Relaxed surfaces of Bi2TiZnO6 (I4mm)

Miller indices refer to the conventional cell with roughly a = 5.4 Å, c = 9.3 Å. A slab's termination, or an adsorbate's site, needn't be the most stable one. Unless it was free, the lattice is the bulk crystal's, which may come from another functional.

A (110) slab (6 Bi, 18 O, 3 Ti and 3 Zn atoms), relaxed in r2SCAN+rVV10 with the first 14 atoms held:
30
Lattice="5.9981 0 0 -1.3554 5.8429 0 0 0 25.8947" pbc="T T F"
O 4.971 0.816 11.081
Bi 1.185 1.441 11.082
O 1.295 3.737 11.082
Bi 3.507 4.363 11.082
Ti 4.548 1.152 12.947
O 0.134 2.277 12.947
O 3.161 2.254 12.947
Zn 0.633 4.263 12.947
O 2.455 5.198 12.947
O -0.838 5.432 12.947
O 4.971 0.816 14.813
Bi 1.185 1.441 14.813
O 1.295 3.737 14.813
Bi 3.507 4.363 14.813
O 1.072 3.726 7.339
Bi 1.364 1.654 7.625
O 2.745 2.2 9.073
Ti 0.956 4.253 9.097
O 0.038 2.26 9.192
O 2.573 5.179 9.219
O -0.275 5.518 9.229
Zn 4.351 1.234 9.278
Zn 4.351 1.234 16.617
O 0.038 2.26 16.703
O 2.573 5.179 16.676
O -0.275 5.518 16.666
O 2.745 2.2 16.822
Ti 0.956 4.253 16.798
Bi 1.364 1.654 18.27
O 1.072 3.726 18.556

A (100) slab (10 Bi, 30 O, 5 Ti and 5 Zn atoms), relaxed in r2SCAN+rVV10 with the first 14 atoms held:
50
Lattice="5.277 0 0 0 9.3922 0 0 0 27.8929" pbc="T T F"
O 1.319 3.385 12.627
O 3.958 3.385 12.627
O 1.319 8.081 12.627
O 3.958 8.081 12.627
Bi 0 0.032 13.946
O 2.639 0.661 13.946
Zn 2.639 2.54 13.946
Bi 0 4.728 13.946
O 2.639 5.769 13.946
Ti 2.639 7.54 13.946
O 1.319 3.385 15.266
O 3.958 3.385 15.266
O 1.319 8.081 15.266
O 3.958 8.081 15.266
O 3.478 7.707 7.414
O 1.211 2.624 7.559
Bi 4.818 9.262 7.864
Bi 0.283 4.238 8.423
Zn 2.589 2.301 8.841
O 2.077 5.558 8.806
Ti 2.38 7.321 8.817
O 3.25 0.515 9.036
O 0.694 8.124 9.278
O 4.08 3.196 9.808
O 1.357 3.289 10.115
O 3.303 7.536 10.338
Zn 5.214 7.325 11.157
Ti 5.142 2.779 11.338
Bi 2.372 4.854 11.301
Bi 2.795 0.08 11.431
O 0.304 5.486 11.384
O 4.975 1.005 11.515
O 0.302 1.005 16.378
Bi 2.482 0.08 16.462
O 4.973 5.486 16.509
Ti 0.135 2.779 16.554
Bi 2.905 4.854 16.592
Zn 0.063 7.325 16.736
O 1.974 7.536 17.554
O 3.92 3.289 17.778
O 1.197 3.196 18.085
O 4.583 8.124 18.615
O 2.027 0.515 18.857
Zn 2.688 2.301 19.052
O 3.2 5.558 19.086
Ti 2.897 7.321 19.076
Bi 4.994 4.238 19.469
Bi 0.459 9.262 20.029
O 4.066 2.624 20.334
O 1.799 7.707 20.479

A (110) slab (10 Bi, 30 O, 5 Ti and 5 Zn atoms), relaxed in r2SCAN+rVV10 with the first 14 atoms held:
50
Lattice="5.9981 0 0 -1.3554 5.8429 0 0 0 33.3575" pbc="T T F"
O 4.971 0.816 14.813
Bi 1.185 1.441 14.813
O 1.295 3.737 14.813
Bi 3.507 4.363 14.813
Zn 4.31 1.341 16.679
O 0.134 2.276 16.679
O 2.839 2.51 16.679
Ti 0.871 4.074 16.679
O -0.516 5.176 16.679
O 2.455 5.198 16.679
O 4.971 0.816 18.544
Bi 1.185 1.441 18.544
O 1.295 3.737 18.545
Bi 3.507 4.363 18.544
O 0.98 3.781 7.309
Bi 1.308 1.714 7.621
O 2.735 2.301 8.99
Ti 0.876 4.289 9.067
O -0.008 2.315 9.189
O 2.492 5.286 9.159
Zn 4.314 1.332 9.281
O -0.374 5.532 9.295
Bi 3.432 4.435 10.924
O 1.329 3.778 10.97
O 4.93 0.84 11.12
Bi 1.137 1.376 11.166
Zn 0.688 4.276 12.881
O 2.554 5.161 12.924
O -0.627 5.641 12.895
Ti 4.513 1.189 12.991
O 3.067 2.189 13.046
O 0.036 2.371 12.96
O 3.067 2.189 20.312
Ti 4.513 1.189 20.366
O 0.036 2.371 20.397
O 2.554 5.161 20.434
Zn 0.688 4.276 20.477
O -0.627 5.641 20.463
O 4.93 0.84 22.238
Bi 1.137 1.376 22.192
O 1.329 3.778 22.387
Bi 3.432 4.435 22.433
Zn 4.314 1.332 24.076
O -0.374 5.532 24.062
O -0.008 2.315 24.169
O 2.492 5.286 24.199
Ti 0.876 4.289 24.29
O 2.735 2.301 24.368
Bi 1.308 1.714 25.736
O 0.98 3.781 26.049
